Relaxed structures: Im-3m Na(100) on P-3m1 TiSe2(0001)

3 cells of Na(100) on 5 of TiSe2(0001), with [01-1] along [1-100]; the film is strained by +3.8% and −0.1% in the plane and −1.8% along its normal. The learned potential PET-MAD placed the film on the substrate, for up to three pairs of terminations. DFT then relaxed up to 6 Å on each side of the interface, with the rest of the substrate held and the rest of the film rigid, and the same atoms of each slab alone.

The interface (Na18Se20Ti10), relaxed in r2SCAN+rVV10:
48
Lattice="0 6.1421 0 -8.8654 -3.0711 0 0 0 34.56" pbc="T T F"
Se -7.095 -2.047 6.822
Se -5.322 1.023 6.822
Se -1.775 1.024 6.822
Se -3.548 4.095 6.822
Se -0.002 4.095 6.822
Ti -7.101 -0.011 8.34
Ti -3.554 -0.011 8.34
Ti -5.327 3.06 8.34
Ti -1.781 3.06 8.34
Ti -0.008 6.131 8.34
Se -5.322 -1.021 9.861
Se -7.095 2.05 9.861
Se -3.549 2.05 9.861
Se -0.003 2.05 9.861
Se -1.776 5.121 9.861
Se -7.094 -2.043 12.798
Se -5.32 1.028 12.799
Se -1.774 1.016 12.804
Se -3.543 4.088 12.8
Se -0.006 4.089 12.8
Ti -7.101 0.005 14.282
Ti -3.567 -0.018 14.283
Ti -5.328 3.076 14.283
Ti -1.783 3.051 14.292
Ti 0.001 6.125 14.282
Se -8.862 -1.049 15.868
Se -5.354 -1.015 15.873
Se -3.561 2.02 15.87
Se -7.07 2.055 15.876
Se -1.778 5.111 15.862
Na -8.808 1.002 17.774
Na -3.614 4.077 17.762
Na -1.778 1.032 17.891
Na -7.144 -2.059 18.028
Na -5.274 1.005 18.036
Na -1.806 4.319 20.43
Na -7.359 1.013 21.249
Na -5.085 4.105 21.237
Na -1.705 1.209 21.542
Na -7.657 -2.003 23.708
Na -4.702 1.068 23.708
Na -1.747 4.139 23.708
Na -7.669 1.053 25.752
Na -1.759 1.053 25.752
Na -4.714 4.125 25.752
Na -7.669 -2.014 27.804
Na -4.714 1.057 27.804
Na -1.759 4.128 27.804

The strained slab of Im-3m Na(100) alone (Na18), relaxed in r2SCAN+rVV10:
18
Lattice="0 6.1421 0 -8.8654 -3.0711 0 0 0 24" pbc="T T F"
Na -7.657 1.057 6.883
Na -1.758 1.054 6.876
Na -4.702 4.125 6.879
Na -7.661 -2.014 8.965
Na -4.711 1.051 8.964
Na -1.748 4.123 8.97
Na -1.754 1.049 10.986
Na -7.664 1.051 10.991
Na -4.714 4.117 10.99
Na -7.666 -2.021 13.028
Na -4.711 1.05 13.028
Na -1.756 4.121 13.028
Na -7.678 1.035 15.072
Na -1.768 1.035 15.072
Na -4.723 4.106 15.072
Na -7.678 -2.032 17.124
Na -4.723 1.039 17.124
Na -1.768 4.11 17.124
